Relaxed surfaces of ZrSiO4 (I41/a)

Miller indices refer to the conventional cell with roughly a = 4.7 Å, c = 10.5 Å. A slab's termination, or an adsorbate's site, needn't be the most stable one. Unless it was free, the lattice is the bulk crystal's, which may come from another functional.

A (001) slab (16 O, 4 Si and 4 Zr atoms), relaxed in r2SCAN:
24
Lattice="4.7385 0 0 0 4.7385 0 0 0 24.5299" pbc="T T F"
O 3.306 2.401 7.471
O 1.433 4.707 7.471
Si 2.369 3.554 8.188
Zr 0 1.185 8.367
O 1.192 2.745 9.059
O 3.547 4.362 9.059
O 1.128 0.424 10.163
O 3.61 1.946 10.163
Si 2.369 1.185 10.941
Zr 0 3.554 10.943
O 1.618 2.416 11.746
O 3.121 4.692 11.746
O 3.987 2.416 12.784
O 0.751 4.692 12.784
Si 0 1.185 13.588
Zr 2.369 3.554 13.587
O 3.497 0.424 14.367
O 1.241 1.946 14.367
O 3.561 2.745 15.471
O 1.177 4.362 15.471
Zr 2.369 1.185 16.163
Si 0 3.554 16.341
O 0.936 2.401 17.059
O 3.802 4.707 17.059

A (103) slab (32 O, 8 Si and 8 Zr atoms), relaxed in r2SCAN:
48
Lattice="4.7385 0 0 -2.3692 8.8465 0 0 0 26.0031" pbc="T T F"
O -0.237 8.259 7.523
O 3.092 2.018 7.614
O -0.621 5.603 7.821
Si 3.024 0.548 8.206
O 0.629 2.839 8.499
Zr 3.603 3.852 8.512
Zr -1.206 7.171 8.927
O 1.951 8.716 8.966
O 2.175 5.55 9.295
O 2.089 0.72 9.694
Si 1.207 2.158 9.819
O 2.442 3.16 10.205
O -0.136 4.483 10.388
O 0.382 6.996 10.403
Si 1.129 5.523 10.525
O -0.006 1.854 10.877
Zr 3.609 0.076 11.235
O -1.927 7.564 11.246
O 1.914 5.066 11.911
Zr 3.526 3.58 11.987
O 2.421 1.73 12.25
Si -1.202 7.069 12.647
O -0.477 5.594 12.775
O 0.047 8.128 12.855
O -0.047 0.608 13.148
O 0.477 3.142 13.228
Si 1.202 1.667 13.356
O 2.318 7.006 13.753
Zr 1.212 5.156 14.016
O 2.825 3.671 14.092
O 1.927 1.172 14.757
Zr 1.129 8.66 14.768
O 0.006 6.882 15.126
Si 3.61 3.213 15.478
O -0.382 1.74 15.601
O 0.136 4.254 15.615
O 2.296 5.576 15.799
Si -1.207 6.579 16.184
O -2.089 8.016 16.309
O 2.563 3.187 16.708
O 2.788 0.021 17.037
Zr 1.206 1.565 17.076
Zr 1.136 4.884 17.491
O -0.629 5.898 17.505
Si 1.715 8.188 17.798
O 0.621 3.133 18.182
O 1.646 6.719 18.39
O 0.237 0.477 18.48
